Relaxed structures: Rb4VS4

Biaxial strain was applied to Rb4VS4 in the (110) plane. Positive strain is tensile. Indices refer to the conventional cell of the ordered crystal (P-43m). The atoms and the rest of the lattice relaxed, so that the only stress is the imposed one.

Rb4VS4 (P-43m), -2% biaxial strain in the (110) plane, spin-polarized, relaxed in PBE (VASP):
{"group": "Cmm2", "cell": {"a": 9.295, "b": 9.656, "c": 6.573}, "sites": [["Rb", "4d", 0.2094, 0, 0.7911], ["Rb", "4e", 0, 0.2144, 0.212], ["S", "4d", 0.1977, 0.5, 0.3022], ["S", "4e", 0, 0.3098, 0.6954], ["V", "2b", 0, 0.5, 0.4987]]}

Rb4VS4 (P-43m), -1% biaxial strain in the (110) plane, spin-polarized, relaxed in PBE (VASP):
{"group": "Cmm2", "cell": {"a": 9.39, "b": 9.567, "c": 6.64}, "sites": [["Rb", "4d", 0.2112, 0, 0.7894], ["Rb", "4e", 0, 0.2134, 0.2123], ["S", "4d", 0.1956, 0.5, 0.3042], ["S", "4e", 0, 0.3081, 0.6945], ["V", "2b", 0, 0.5, 0.4992]]}

Rb4VS4 (P-43m), +1% biaxial strain in the (110) plane, spin-polarized, relaxed in PBE (VASP):
{"group": "Cmm2", "cell": {"a": 9.41, "b": 9.58, "c": 6.774}, "sites": [["Rb", "4d", 0.2122, 0, 0.787], ["Rb", "4e", 0, 0.2138, 0.2153], ["S", "4d", 0.1952, 0.5, 0.307], ["S", "4e", 0, 0.3084, 0.6911], ["V", "2b", 0, 0.5, 0.499]]}

Rb4VS4 (P-43m), +2% biaxial strain in the (110) plane, spin-polarized, relaxed in PBE (VASP):
{"group": "Cmm2", "cell": {"a": 9.34, "b": 9.675, "c": 6.841}, "sites": [["Rb", "4d", 0.2121, 0, 0.7868], ["Rb", "4e", 0, 0.2146, 0.2186], ["S", "4d", 0.1966, 0.5, 0.3074], ["S", "4e", 0, 0.3104, 0.6884], ["V", "2b", 0, 0.5, 0.4977]]}

Rb4VS4 (P-43m), +2% biaxial strain in the (110) plane, other dimensions held, spin-polarized, relaxed in PBE (VASP):
{"group": "Cmm2", "cell": {"a": 9.485, "b": 9.675, "c": 6.841}, "sites": [["Rb", "4d", 0.214, 0, 0.7854], ["Rb", "4e", 0, 0.2151, 0.218], ["S", "4d", 0.1939, 0.5, 0.3083], ["S", "4e", 0, 0.3101, 0.6891], ["V", "2b", 0, 0.5, 0.4985]]}
